Relaxed structures from a DFT study of a regular In-O bond near the interface of amorphous SiO2 on amorphous InGaZnO4 (model 2)

They can include metastable forms and reference structures, such as a clean host or a free molecule. Learned potentials proposed many of the starting structures, and made any amorphous part.

A reaction's end (Ga20H2In20O150Si35Zn20), relaxed in r2SCAN:
247
Lattice="11 0 0 0 11 0 0 0 26.7144" pbc="T T T"
In 8.401 5.784 0.101
In 10.993 9.026 0.068
Zn 9.026 1.149 0.24
O 6.991 1.444 0.156
O 3.519 9.049 0.152
O 7.246 3.95 0.543
Zn 10.724 3.506 0.623
O 6.709 6.911 0.746
O 6.8 9.486 0.913
Zn 5.901 0.178 1.003
O 9.746 10.536 0.999
Ga 2.542 10.514 1.11
Zn 2.662 7.559 1.246
O 9.727 7.798 1.292
Zn 2.352 2.542 1.731
O 3.957 6.238 1.692
O 4.227 0.042 1.8
O 9.535 2.401 1.794
O 1.438 9.169 1.817
O 1.017 4.066 2.021
O 9.076 5.322 2.102
O 1.623 0.841 2.162
In 8.489 9.224 2.272
Zn 10.702 6.553 2.361
Zn 10.562 0.721 2.453
In 7.891 3.432 2.591
In 5.719 6.657 2.595
O 1.484 6.828 2.945
O 3.535 3.322 2.962
In 2.836 5.238 3.189
O 6.597 1.992 3.359
O 7.467 7.637 3.46
Ga 4.558 10.257 3.47
O 8.933 10.814 3.544
O 6.747 5.063 3.645
Ga 1.623 8.584 3.644
O 3.528 8.75 3.71
In 0.056 3.606 3.801
Ga 8.487 5.979 3.843
O 6.359 10.185 3.76
Zn 4.813 2.391 4.021
Zn 1.913 0.826 4.27
O 0.157 1.634 4.252
Ga 7.355 0.663 4.434
O 9.14 4.066 4.408
O 4.432 6.254 4.418
O 10.062 6.736 4.429
O 3.854 0.623 4.493
O 0.91 10.01 4.62
O 1.537 4.638 5.078
Zn 6.879 8.678 5.118
Zn 10.079 0.092 5.155
Ga 5.724 5.139 5.332
Ga 3.713 7.712 5.457
O 1.786 7.775 5.547
O 4.561 3.64 5.595
O 8.625 1.344 5.651
O 5.024 9.011 5.966
Ga 2.759 3.615 6.133
In 0.241 6.331 6.123
O 6.643 6.73 6.124
O 8.301 9.57 6.101
O 6.169 0.963 6.231
O 2.355 1.797 6.282
In 9.027 3.245 6.417
O 7.035 4.223 6.409
In 4.296 0.073 6.513
Ga 1.081 9.478 6.465
O 10.976 10.968 6.934
O 3.971 6.67 7.031
O 9.545 5.307 7.124
Zn 7.852 0.387 7.29
Zn 6.142 2.686 7.264
Ga 7.728 5.792 7.323
O 2.683 9.883 7.262
Ga 0.882 1.482 7.414
O 10.882 3.019 7.417
O 10.86 8.317 7.442
Zn 5.563 7.745 7.491
Ga 9.041 8.837 7.579
O 2.798 4.111 7.894
O 8.034 2.27 8.132
O 1.059 6.094 8.181
Ga 2.962 5.949 8.361
O 8.195 7.4 8.356
O 4.414 0.618 8.585
Zn 10.992 4.504 8.67
O 8.363 10.125 8.786
Zn 3.331 2.5 8.86
O 5.394 3.064 8.998
O 1.658 1.429 9.088
O 7.18 5.244 9.068
O 5.409 8.734 9.055
Ga 0.651 7.814 9.224
In 3.532 9.713 9.171
O 2.564 7.747 9.546
Ga 8.591 2.7 9.811
O 4.151 5.749 9.812
Ga 8.703 6.173 9.815
Ga 5.641 4.645 9.916
O 0.489 9.571 10.032
Zn 9.824 10.576 10.017
O 9.483 4.384 10.149
O 9.952 1.508 10.169
O 10.321 7.063 10.236
In 7.028 8.951 10.295
In 5.269 1.343 10.422
Ga 0.685 1.995 10.516
O 3.678 2.636 10.841
O 1.037 3.814 10.832
O 7.344 2.157 11.099
Ga 3.688 7.085 11.126
O 3.485 10.593 11.056
O 7.873 7.126 11.178
O 6.089 10.626 11.309
O 8.725 9.742 11.522
Ga 2.737 3.918 11.653
O 5.897 4.743 11.748
In 1.56 10.116 11.733
Zn 10.575 4.68 11.908
O 5.293 7.866 11.864
O 0.905 1.103 12.096
O 2.974 5.689 12.235
In 9.655 7.95 12.243
O 2.698 8.27 12.276
In 7.63 0.403 12.436
Zn 6.919 3.393 12.668
In 6.682 6.417 12.768
In 4.392 9.648 12.753
O 10.772 6.304 12.853
Zn 1.46 7.048 13.169
O 0.298 9.069 13.297
O 2.602 3.416 13.425
O 6.184 1.838 13.482
O 8.077 4.742 13.525
O 10.34 3.471 13.604
O 8.988 0.733 13.847
O 8.162 7.586 13.829
O 2.439 10.497 13.794
In 0.952 2.108 13.883
O 5.602 10.477 14.189
In 3.466 5.083 14.258
O 5.283 6.219 14.41
Si 1.136 9.86 14.479
Si 9.172 4.104 14.57
Si 5.613 0.994 14.754
O 0.17 0.075 14.999
O 2.17 6.506 15.08
Si 9.527 10.993 15.144
O 4.157 1.542 15.229
O 8.967 9.505 15.337
O 8.294 3.037 15.426
Si 8.168 8.114 15.357
O 4.029 8.241 15.603
O 1.638 2.481 15.729
O 9.849 5.021 15.749
Si 5.301 7.24 15.705
O 6.603 8.152 15.803
O 1.437 8.92 15.752
O 6.599 1.154 16.046
Si 2.525 7.773 16.048
Si 3.165 2.422 16.13
O 3.879 3.995 16.152
O 9.191 0.8 16.495
Si 7.984 1.868 16.491
O 8.871 7.244 16.505
O 5.093 6.229 16.956
Si 9.393 5.838 17.077
Si 4.647 4.753 17.428
O 2.565 7.528 17.63
O 3.171 1.966 17.666
O 5.91 3.894 17.865
O 8.224 5.077 17.9
O 7.971 2.433 18.003
O 10.552 6.159 18.16
O 0.751 0.791 18.403
Si 7.394 3.841 18.519
O 3.63 4.843 18.653
Si 2.022 1.781 18.78
Si 2.576 7.925 19.199
O 1.396 3.192 19.261
O 9.878 9.779 19.257
O 2.99 9.46 19.469
Si 10.859 0.063 19.561
Si 10.852 6.547 19.713
O 1.123 7.535 19.76
O 2.9 1.092 19.957
O 3.641 7.047 20.022
O 7.364 3.875 20.13
Si 3.794 5.454 20.154
O 9.92 1.143 20.347
O 9.686 7.428 20.434
O 0.127 5.152 20.513
Si 2.564 10.622 20.529
Si 9.295 8.994 20.602
O 0.966 10.535 20.635
Si 1.258 3.992 20.664
O 5.255 5.239 20.735
O 2.654 4.738 21.037
O 7.702 9.056 20.963
Si 6.49 4.443 21.376
Si 9.391 0.597 21.79
O 0.987 2.865 21.792
O 9.825 9.986 21.833
O 7.769 0.544 21.891
O 3.209 10.527 21.977
O 5.866 3.236 22.25
Si 7.243 10.017 22.222
O 7.341 5.461 22.265
O 5.652 9.875 22.32
H 1.455 8.079 22.57
H 1.044 8.653 22.801
O 10.036 1.519 22.943
Si 4.408 10.611 23.03
Si 0.462 2.26 23.188
O 4.899 1.095 23.425
O 9.622 4.99 23.413
O 8.806 7.406 23.369
Si 8.259 5.878 23.528
Si 5.318 2.632 23.627
O 7.848 9.74 23.71
O 1.38 1.208 24.033
O 3.959 3.364 24.191
O 0.469 3.472 24.24
O 0.948 5.991 24.299
Si 8.868 8.668 24.386
O 3.873 9.897 24.366
Si 10.777 4.888 24.513
O 6.474 2.838 24.757
O 3.229 7.331 24.827
O 10.31 9.168 24.84
O 7.557 5.639 24.934
Si 2.06 6.364 25.413
Si 3.998 8.655 25.381
O 5.585 8.336 25.458
Si 1.208 1.26 25.661
Si 3.469 3.515 25.725
O 8.16 8.191 25.795
O 2.756 4.948 25.935
O 10.23 4.903 26.061
O 10.79 1.826 26.205
O 2.387 2.351 26.256
O 1.534 10.8 26.267
Si 6.378 2.908 26.379
O 1.301 7.144 26.608
Si 6.739 8.258 26.554
O 4.769 3.167 26.674

A reaction's end (Ga20H2In20O150Si35Zn20), relaxed in r2SCAN:
247
Lattice="11 0 0 0 11 0 0 0 26.7144" pbc="T T T"
O 4.88 2.93 -0.002
In 8.376 5.725 0.145
O 1.371 6.593 0.133
O 7.048 1.292 0.182
Zn 9.036 1.142 0.277
O 7.338 3.822 0.542
Zn 10.668 3.495 0.762
O 6.738 6.83 0.769
O 9.596 7.643 0.922
O 9.662 10.437 0.868
Zn 5.869 0.117 1.041
O 6.579 9.334 1.005
Ga 2.49 10.524 1.121
Zn 2.64 7.679 1.203
Zn 10.992 6.397 1.656
O 9.515 2.324 1.847
Zn 2.334 2.582 1.841
O 3.951 6.436 1.793
O 4.186 10.979 1.827
O 1.511 9.159 1.893
O 1.526 0.893 1.961
O 1.002 4.108 2.07
O 9.197 5.314 2.132
In 8.475 9.156 2.176
Zn 10.568 0.674 2.481
In 7.943 3.451 2.672
In 5.761 6.697 2.657
O 3.565 3.421 2.961
O 1.303 6.788 3.042
In 2.833 5.348 3.229
O 6.61 2.008 3.373
O 7.54 7.666 3.428
Ga 4.548 10.232 3.508
O 8.979 10.751 3.472
O 6.842 5.105 3.657
Ga 1.599 8.536 3.685
Ga 8.655 6.035 3.836
O 3.522 8.742 3.824
O 6.364 10.194 3.778
In 0.147 3.614 3.901
Zn 4.816 2.415 4.017
O 0.219 1.611 4.237
Ga 7.375 0.661 4.419
O 3.867 0.635 4.51
Zn 1.927 0.802 4.459
O 9.231 4.088 4.451
O 4.481 6.252 4.467
O 0.918 9.996 4.663
O 9.885 6.923 4.801
O 1.603 4.649 5.128
Zn 6.962 8.672 5.128
Zn 10.076 0.002 5.162
Ga 5.795 5.137 5.335
Ga 3.748 7.725 5.516
O 8.673 1.336 5.602
O 4.617 3.632 5.615
O 1.812 7.762 5.609
O 5.101 9.011 6.005
O 6.684 6.734 6.142
O 8.37 9.608 6.109
O 6.216 0.971 6.242
Ga 2.822 3.62 6.168
In 0.25 6.343 6.206
O 2.381 1.802 6.315
In 9.067 3.228 6.442
O 7.087 4.216 6.416
In 4.371 0.048 6.54
Ga 1.117 9.458 6.509
O 0.011 10.963 6.953
O 4.003 6.689 7.085
Zn 7.892 0.384 7.287
Zn 6.169 2.695 7.278
O 9.578 5.252 7.254
Ga 7.778 5.793 7.329
O 2.731 9.884 7.278
O 10.924 3.003 7.437
Ga 0.912 1.467 7.459
Zn 5.622 7.733 7.524
O 10.903 8.325 7.517
Ga 9.082 8.833 7.589
O 2.856 4.107 7.925
O 8.072 2.249 8.139
O 1.092 6.079 8.238
Ga 2.99 5.946 8.397
O 8.222 7.407 8.368
O 4.453 0.609 8.61
Zn 10.997 4.491 8.706
O 8.393 10.12 8.797
Zn 3.364 2.494 8.896
O 5.432 3.057 9.022
O 1.696 1.417 9.126
O 7.188 5.256 9.074
O 5.436 8.725 9.085
In 3.563 9.707 9.2
Ga 0.677 7.804 9.279
O 2.589 7.751 9.591
Ga 8.62 2.679 9.826
Ga 8.718 6.159 9.831
Ga 5.663 4.645 9.933
O 4.16 5.734 9.859
Zn 9.85 10.565 10.034
O 0.507 9.558 10.085
O 9.988 1.497 10.184
O 9.489 4.365 10.193
O 10.336 7.042 10.27
In 7.066 8.945 10.304
In 5.3 1.334 10.448
Ga 0.717 1.986 10.552
O 3.714 2.636 10.875
O 1.067 3.805 10.86
O 7.373 2.133 11.113
O 3.502 10.587 11.086
Ga 3.697 7.078 11.167
O 7.885 7.113 11.196
O 6.109 10.607 11.331
O 8.751 9.73 11.541
Ga 2.767 3.915 11.688
O 5.924 4.732 11.766
In 1.58 10.109 11.777
Zn 10.598 4.668 11.93
O 5.301 7.851 11.901
O 0.927 1.095 12.132
O 2.986 5.686 12.279
In 9.668 7.932 12.265
O 2.712 8.265 12.322
In 7.649 0.384 12.454
Zn 6.944 3.381 12.675
In 6.686 6.407 12.791
In 4.41 9.638 12.778
O 10.786 6.29 12.885
Zn 1.463 7.056 13.22
O 0.317 9.048 13.344
O 6.212 1.829 13.494
O 2.624 3.415 13.463
O 10.36 3.427 13.604
O 8.093 4.713 13.555
O 8.157 7.582 13.842
O 2.45 10.495 13.84
O 8.968 0.671 13.903
In 0.991 2.091 13.925
O 5.593 10.482 14.217
In 3.46 5.094 14.306
O 5.285 6.226 14.455
Si 1.149 9.851 14.523
Si 9.204 4.069 14.576
Si 5.632 1 14.77
O 0.179 0.07 15.027
O 2.165 6.512 15.142
Si 9.541 10.942 15.187
O 4.196 1.592 15.256
Si 8.155 8.089 15.376
O 9.03 9.435 15.397
O 8.364 3.004 15.471
O 4.013 8.264 15.63
O 9.908 5.009 15.718
Si 5.29 7.272 15.731
O 1.669 2.486 15.774
O 6.587 8.197 15.8
O 1.433 8.926 15.812
O 6.624 1.136 16.058
Si 2.523 7.78 16.108
Si 3.198 2.445 16.175
O 3.868 4.035 16.222
O 9.202 0.741 16.541
Si 8.012 1.828 16.516
O 8.761 7.145 16.519
O 5.059 6.294 17.008
Si 9.471 5.811 17.053
Si 4.735 4.776 17.445
O 6.092 3.973 17.631
O 3.218 1.966 17.708
O 2.586 7.546 17.696
O 7.986 2.37 18.036
O 8.464 4.984 18.015
O 10.691 6.264 18.018
O 0.778 0.786 18.279
Si 7.461 3.817 18.488
Si 2.008 1.781 18.76
O 3.901 4.731 18.804
O 9.807 9.774 18.988
O 1.373 3.197 19.224
Si 2.599 7.91 19.275
Si 10.81 0.029 19.354
Si 10.844 6.608 19.603
O 3.023 9.432 19.608
O 1.12 7.569 19.817
O 2.793 1.079 19.991
O 9.879 1.125 20.119
O 7.216 3.859 20.071
O 3.655 6.989 20.066
O 9.569 7.438 20.197
Si 3.857 5.41 20.283
Si 9.115 8.991 20.285
O 0.069 5.206 20.392
O 7.494 9.098 20.537
O 0.838 10.451 20.478
Si 1.183 4.043 20.595
Si 2.431 10.613 20.561
O 2.598 4.721 21.024
O 5.235 5.247 21.086
O 7.619 0.59 21.428
Si 9.243 0.533 21.495
Si 6.515 4.323 21.452
O 9.589 9.92 21.559
O 5.337 10.084 21.699
Si 6.947 10.117 21.722
O 0.733 3.017 21.751
O 2.889 10.612 22.099
O 5.92 3.042 22.241
O 7.606 5.083 22.344
O 9.909 1.299 22.729
Si 4.309 10.572 22.86
Si 0.064 2.369 23.053
O 7.955 7.534 23.138
O 7.301 9.908 23.305
O 4.889 0.955 23.465
Si 5.396 2.473 23.64
Si 8.173 5.993 23.564
O 9.81 5.948 23.716
O 1.223 1.685 23.978
O 10.351 3.474 23.959
Si 8.255 8.836 24.06
O 4.052 9.611 24.116
O 4.087 3.268 24.216
O 9.736 9.319 24.35
O 1.222 5.269 24.53
Si 10.646 4.912 24.602
O 6.569 2.671 24.763
O 2.883 7.325 24.787
O 7.546 5.596 24.971
Si 3.838 8.538 25.285
Si 1.236 1.635 25.587
Si 2.183 6.079 25.557
O 5.281 7.93 25.63
O 7.764 8.492 25.597
H 1.06 9.054 25.649
H 1.572 10.362 25.594
Si 3.693 3.517 25.758
O 1.939 0.199 25.999
O 3.373 5.056 26.008
O 2.338 2.686 26.236
O 10.195 4.867 26.173
O 10.813 1.889 26.257
In 10.453 8.981 26.262
Si 6.488 2.755 26.39
Si 6.537 8.161 26.577
O 3.316 9.152 26.681

A reaction's end (Ga20H2In20O150Si35Zn20), relaxed in HSE06:
247
Lattice="11 0 0 0 11 0 0 0 26.7144" pbc="T T T"
O 6.954 1.396 0.134
In 8.341 5.683 0.06
In -0.001 9.037 0.084
O 3.531 9.068 0.13
Zn 9.01 1.139 0.215
O 7.221 3.891 0.54
Zn 10.703 3.502 0.632
O 6.723 6.869 0.741
Zn 5.877 0.096 0.95
O 6.822 9.437 0.923
O 9.751 10.549 0.994
Ga 2.545 10.535 1.111
Zn 2.686 7.581 1.238
O 9.785 7.856 1.356
Zn 2.331 2.581 1.741
O 3.985 6.273 1.722
O 4.231 0.024 1.809
O 9.491 2.388 1.756
O 1.469 9.181 1.818
O 0.975 4.077 2.039
O 9.052 5.328 2.066
O 1.635 0.864 2.16
Zn 10.728 6.533 2.338
In 8.517 9.235 2.279
Zn 10.557 0.753 2.438
In 7.9 3.427 2.604
In 5.749 6.663 2.603
O 1.508 6.839 2.95
O 3.511 3.357 2.982
In 2.869 5.28 3.213
O 6.601 2.026 3.4
O 7.476 7.646 3.461
Ga 4.556 10.277 3.491
O 8.927 10.821 3.545
Ga 1.637 8.596 3.645
O 6.763 5.078 3.652
O 3.532 8.773 3.741
Ga 8.501 5.986 3.811
O 6.352 10.201 3.785
In 0.09 3.633 3.851
Zn 4.802 2.414 4.031
O 0.155 1.653 4.231
Zn 1.909 0.831 4.273
Ga 7.358 0.672 4.432
O 9.154 4.057 4.385
O 4.45 6.279 4.431
O 10.083 6.698 4.413
O 3.856 0.638 4.519
O 0.919 10.017 4.622
O 1.549 4.666 5.096
Zn 6.883 8.69 5.127
Zn 10.086 0.115 5.15
Ga 5.74 5.156 5.337
Ga 3.716 7.731 5.471
O 4.564 3.678 5.596
O 1.786 7.794 5.553
O 8.617 1.347 5.654
O 5.028 9.023 5.986
Ga 2.773 3.645 6.149
In 0.249 6.362 6.118
O 6.637 6.73 6.146
O 8.306 9.572 6.116
O 6.164 0.973 6.266
O 2.345 1.839 6.282
In 9.011 3.248 6.397
O 7.046 4.229 6.414
In 4.309 0.075 6.534
Ga 1.094 9.501 6.471
O 10.999 10.994 6.922
O 3.949 6.701 7.048
O 9.547 5.319 7.094
Zn 7.853 0.39 7.295
Zn 6.157 2.698 7.287
Ga 7.735 5.798 7.328
O 2.694 9.899 7.278
Ga 0.881 1.514 7.413
O 10.858 3.032 7.387
Zn 5.551 7.75 7.507
O 10.869 8.345 7.45
Ga 9.047 8.843 7.589
O 2.811 4.139 7.906
O 8.046 2.282 8.14
O 1.045 6.11 8.176
O 8.213 7.398 8.349
Ga 2.949 5.974 8.378
O 4.403 0.627 8.606
Zn 10.921 4.543 8.609
O 8.366 10.122 8.796
Zn 3.319 2.527 8.889
O 5.399 3.081 9.017
O 1.636 1.482 9.092
O 7.171 5.27 9.072
O 5.416 8.749 9.071
Ga 0.641 7.83 9.235
In 3.541 9.712 9.184
O 2.549 7.751 9.556
Ga 8.596 2.707 9.82
O 4.149 5.771 9.824
Ga 8.686 6.199 9.828
Ga 5.638 4.668 9.925
Zn 9.815 10.583 10.039
O 9.479 4.4 10.136
O 0.48 9.58 10.056
O 9.948 1.518 10.195
O 10.3 7.09 10.241
In 7.024 8.983 10.305
In 5.28 1.364 10.414
Ga 0.678 1.998 10.545
O 3.699 2.648 10.864
O 1.038 3.792 10.912
O 7.349 2.166 11.109
O 3.464 10.561 11.067
Ga 3.67 7.079 11.152
O 7.85 7.153 11.184
O 6.085 10.654 11.299
O 8.704 9.749 11.537
Ga 2.739 3.899 11.698
O 5.92 4.763 11.75
In 1.548 10.107 11.752
Zn 10.569 4.68 11.923
O 5.265 7.87 11.894
O 0.91 1.097 12.119
O 2.982 5.673 12.26
In 9.632 7.959 12.253
O 2.674 8.257 12.288
In 7.612 0.413 12.443
Zn 6.909 3.401 12.683
O 10.748 6.319 12.841
In 6.664 6.434 12.776
In 4.364 9.641 12.76
Zn 1.435 7.048 13.194
O 0.284 9.063 13.308
O 6.186 1.834 13.495
O 2.614 3.415 13.47
O 10.331 3.455 13.622
O 8.069 4.726 13.565
O 8.141 7.584 13.838
O 2.423 10.478 13.803
O 8.945 0.674 13.879
In 0.953 2.115 13.894
O 5.569 10.479 14.177
In 3.46 5.092 14.282
O 5.275 6.217 14.426
Si 1.119 9.852 14.489
Si 9.166 4.079 14.593
Si 5.604 0.986 14.755
O 0.15 0.06 15.009
O 2.164 6.508 15.087
O 4.16 1.548 15.236
Si 9.513 10.954 15.168
Si 8.156 8.088 15.373
O 8.986 9.457 15.375
O 8.306 3.002 15.45
O 4.023 8.232 15.619
O 1.637 2.453 15.739
Si 5.294 7.234 15.72
O 9.854 4.989 15.768
O 6.592 8.149 15.815
O 1.43 8.913 15.758
O 6.59 1.127 16.047
Si 3.162 2.417 16.137
Si 2.518 7.771 16.055
O 3.864 3.994 16.166
O 9.171 0.756 16.518
Si 7.973 1.831 16.502
O 8.83 7.188 16.51
O 5.087 6.22 16.965
Si 9.391 5.805 17.09
Si 4.648 4.743 17.434
O 2.555 7.512 17.631
O 3.177 1.959 17.672
O 5.918 3.888 17.845
O 8.249 5.028 17.927
O 7.946 2.391 18.014
O 10.549 6.159 18.161
O 0.764 0.788 18.412
Si 7.388 3.807 18.521
O 3.65 4.831 18.671
Si 2.035 1.772 18.789
Si 2.578 7.913 19.196
O 1.415 3.181 19.275
O 9.893 9.777 19.255
O 2.989 9.449 19.452
Si 10.872 0.057 19.565
Si 10.857 6.54 19.71
O 1.132 7.518 19.762
O 2.917 1.075 19.956
O 3.648 7.045 20.018
O 7.335 3.844 20.127
Si 3.8 5.456 20.165
O 9.933 1.135 20.346
O 9.7 7.429 20.431
O 0.13 5.143 20.502
Si 2.577 10.604 20.519
Si 9.31 8.992 20.595
O 0.98 10.527 20.633
Si 1.265 3.992 20.666
O 5.253 5.247 20.759
O 2.653 4.747 21.041
O 7.721 9.053 20.957
Si 6.488 4.436 21.375
Si 9.407 0.59 21.787
O 0.994 2.874 21.799
O 9.838 9.982 21.826
O 7.789 0.533 21.897
O 3.231 10.483 21.958
O 7.368 5.451 22.233
Si 7.271 10.006 22.222
O 5.866 3.24 22.258
O 5.682 9.87 22.314
H 1.483 8.037 22.59
H 1.074 8.623 22.796
O 10.048 1.516 22.935
Si 4.427 10.595 23.009
Si 0.465 2.265 23.188
O 4.886 1.09 23.39
O 9.63 4.99 23.412
O 8.81 7.392 23.37
Si 8.264 5.867 23.508
Si 5.306 2.619 23.618
O 7.871 9.722 23.71
O 1.38 1.216 24.035
O 3.952 3.349 24.185
O 0.463 3.473 24.241
O 0.952 5.985 24.313
O 3.913 9.882 24.35
Si 8.88 8.645 24.393
Si 10.777 4.888 24.516
O 6.455 2.803 24.756
O 3.237 7.331 24.82
O 7.534 5.611 24.894
O 10.313 9.143 24.861
Si 2.072 6.367 25.413
Si 4.016 8.648 25.372
O 5.596 8.313 25.475
Si 1.203 1.274 25.661
Si 3.464 3.513 25.714
O 8.172 8.151 25.794
O 2.781 4.956 25.926
O 10.211 4.9 26.054
O 10.785 1.83 26.197
O 2.37 2.373 26.253
O 1.539 10.821 26.271
Si 6.35 2.857 26.374
O 1.324 7.145 26.61
Si 6.759 8.217 26.558
O 4.752 3.144 26.666

A reaction's end (Ga20H2In20O150Si35Zn20), relaxed in HSE06:
247
Lattice="11 0 0 0 11 0 0 0 26.7144" pbc="T T T"
In 8.366 5.704 0.146
O 1.403 6.586 0.136
Zn 9.003 1.147 0.246
O 7 1.3 0.171
O 7.301 3.822 0.549
Zn 10.674 3.482 0.745
O 6.76 6.835 0.778
O 9.613 10.438 0.838
O 9.597 7.659 0.922
Zn 5.828 0.088 0.987
O 6.565 9.323 1.008
Ga 2.479 10.537 1.093
Zn 2.663 7.69 1.194
Zn 0.008 6.421 1.647
O 1.485 0.922 1.819
O 9.485 2.323 1.808
O 3.974 6.452 1.815
O 4.169 10.982 1.837
Zn 2.323 2.586 1.863
O 1.56 9.171 1.917
O 0.982 4.106 2.076
O 9.182 5.317 2.124
In 8.474 9.157 2.159
Zn 10.57 0.698 2.447
In 7.951 3.456 2.669
In 5.783 6.694 2.662
O 3.537 3.427 2.998
O 1.33 6.8 3.042
In 2.852 5.367 3.235
O 6.626 2.042 3.414
O 7.544 7.678 3.425
Ga 4.544 10.26 3.521
O 8.984 10.746 3.456
O 6.857 5.118 3.668
Ga 1.634 8.547 3.698
Ga 8.662 6.038 3.825
O 6.356 10.216 3.807
In 0.168 3.624 3.914
O 3.545 8.76 3.861
Zn 4.816 2.428 4.046
O 0.255 1.616 4.183
Ga 7.403 0.666 4.4
O 9.247 4.07 4.436
O 4.492 6.261 4.476
O 3.876 0.639 4.563
Zn 1.931 0.814 4.591
O 0.94 9.998 4.686
O 9.903 6.9 4.789
Zn 10.095 0 5.149
O 1.598 4.666 5.142
Zn 6.975 8.684 5.133
Ga 5.809 5.146 5.344
Ga 3.764 7.728 5.532
O 8.687 1.331 5.596
O 4.617 3.663 5.628
O 1.824 7.771 5.622
O 5.124 9.003 6.034
O 8.392 9.606 6.118
Ga 2.827 3.656 6.187
In 0.262 6.363 6.2
O 6.684 6.725 6.16
O 6.23 0.978 6.285
O 2.354 1.854 6.337
In 9.059 3.228 6.427
O 7.099 4.215 6.422
Ga 1.142 9.469 6.53
In 4.429 0.013 6.576
O 0.046 10.985 6.946
O 3.994 6.705 7.107
O 9.581 5.259 7.222
Zn 7.914 0.388 7.287
Zn 6.189 2.702 7.306
Ga 7.789 5.791 7.335
O 2.757 9.893 7.303
O 10.892 3.008 7.444
Ga 0.904 1.496 7.49
O 10.919 8.348 7.532
Zn 5.622 7.722 7.55
Ga 9.095 8.834 7.598
O 2.864 4.131 7.942
O 8.089 2.257 8.15
O 1.082 6.094 8.239
Ga 2.982 5.966 8.421
O 8.24 7.403 8.36
O 4.452 0.614 8.638
Zn 10.945 4.525 8.671
O 8.407 10.116 8.804
Zn 3.359 2.519 8.927
O 5.44 3.075 9.044
O 7.181 5.283 9.08
O 5.449 8.74 9.102
O 1.685 1.46 9.151
In 3.577 9.706 9.227
Ga 0.669 7.817 9.297
O 2.578 7.753 9.611
Ga 8.632 2.686 9.837
Ga 8.7 6.185 9.847
Ga 5.662 4.668 9.948
O 4.158 5.753 9.879
O 0.503 9.565 10.114
Zn 9.847 10.573 10.059
O 9.992 1.506 10.213
O 9.486 4.383 10.189
O 10.315 7.069 10.279
In 7.07 8.985 10.309
In 5.32 1.361 10.445
Ga 0.715 1.99 10.595
O 3.74 2.649 10.904
O 1.071 3.788 10.942
O 7.386 2.144 11.127
O 3.48 10.552 11.11
Ga 3.674 7.072 11.202
O 7.86 7.146 11.203
O 6.108 10.636 11.321
O 8.735 9.741 11.555
Ga 2.772 3.897 11.74
O 5.954 4.755 11.773
In 1.566 10.1 11.805
O 5.266 7.856 11.94
Zn 10.591 4.667 11.955
O 0.932 1.09 12.169
O 2.996 5.669 12.314
In 9.645 7.943 12.277
O 2.682 8.252 12.347
In 7.632 0.394 12.466
Zn 6.946 3.392 12.694
In 6.665 6.432 12.802
In 4.379 9.63 12.797
O 10.761 6.306 12.88
Zn 1.435 7.056 13.259
O 0.294 9.047 13.361
O 6.217 1.83 13.508
O 2.638 3.416 13.514
O 10.359 3.408 13.63
O 8.096 4.697 13.601
O 8.132 7.589 13.853
O 2.424 10.482 13.861
O 8.91 0.594 13.952
In 0.999 2.097 13.952
O 5.563 10.491 14.207
In 3.456 5.102 14.341
O 5.277 6.227 14.477
Si 1.123 9.846 14.542
Si 9.207 4.045 14.607
Si 5.625 0.998 14.773
O 0.149 0.055 15.052
O 2.162 6.511 15.164
Si 9.517 10.895 15.23
O 4.197 1.599 15.261
Si 8.136 8.061 15.398
O 8.387 2.971 15.505
O 9.05 9.376 15.461
O 4.001 8.265 15.638
O 9.927 4.98 15.74
Si 5.277 7.276 15.748
O 1.678 2.466 15.798
O 6.57 8.203 15.815
O 1.418 8.915 15.822
O 6.609 1.123 16.064
Si 2.517 7.784 16.123
Si 3.206 2.441 16.192
O 3.872 4.031 16.247
Si 7.997 1.799 16.538
O 8.689 7.065 16.519
O 9.169 0.696 16.578
O 5.033 6.302 17.021
Si 9.475 5.783 17.067
Si 4.747 4.779 17.458
O 6.128 4.016 17.612
O 3.24 1.952 17.72
O 2.586 7.558 17.707
O 10.685 6.303 18.007
O 7.945 2.34 18.056
O 8.527 4.928 18.056
O 0.808 0.774 18.293
Si 7.468 3.804 18.498
Si 2.033 1.77 18.771
O 3.94 4.716 18.828
O 9.84 9.772 18.987
O 1.397 3.187 19.225
Si 2.607 7.909 19.286
Si 10.835 0.026 19.363
Si 10.85 6.619 19.594
O 3.031 9.427 19.624
O 1.13 7.566 19.823
O 2.815 1.07 20.004
O 9.894 1.126 20.101
O 7.192 3.867 20.072
O 3.663 6.983 20.065
O 9.585 7.449 20.202
Si 3.862 5.408 20.297
Si 9.132 9 20.276
O 0.075 5.205 20.355
O 7.511 9.101 20.507
O 0.854 10.458 20.498
Si 1.184 4.047 20.581
Si 2.446 10.608 20.576
O 2.592 4.727 21.02
O 5.224 5.246 21.124
O 7.618 0.594 21.38
Si 9.237 0.549 21.469
Si 6.505 4.318 21.46
O 9.589 9.94 21.545
O 0.711 3.035 21.734
O 5.352 10.087 21.671
Si 6.96 10.121 21.685
O 2.911 10.599 22.111
O 5.925 3.026 22.234
O 7.595 5.07 22.356
O 9.872 1.337 22.703
Si 4.341 10.56 22.849
Si 0.039 2.391 23.032
O 7.901 7.525 23.137
O 7.319 9.92 23.264
O 4.911 0.94 23.462
Si 5.396 2.464 23.63
Si 8.146 5.992 23.57
O 9.781 5.965 23.716
O 1.19 1.69 23.942
O 10.346 3.501 23.942
Si 8.227 8.83 24.041
O 4.12 9.585 24.099
O 4.076 3.252 24.181
O 9.716 9.271 24.333
O 1.196 5.313 24.512
Si 10.628 4.935 24.594
O 6.551 2.685 24.763
O 2.861 7.353 24.765
O 7.535 5.605 24.981
Si 3.841 8.536 25.273
Si 2.177 6.098 25.533
H 1.601 10.405 25.508
Si 1.219 1.649 25.551
O 7.711 8.53 25.575
Si 3.67 3.526 25.712
O 5.247 7.885 25.674
H 1.046 9.029 25.718
O 1.95 0.22 25.932
O 3.374 5.071 25.941
O 10.794 1.891 26.216
O 2.308 2.718 26.178
O 10.188 4.876 26.165
In 10.421 8.997 26.245
Si 6.452 2.765 26.387
Si 6.524 8.152 26.579
O 4.843 2.946 26.686
O 3.312 9.18 26.651
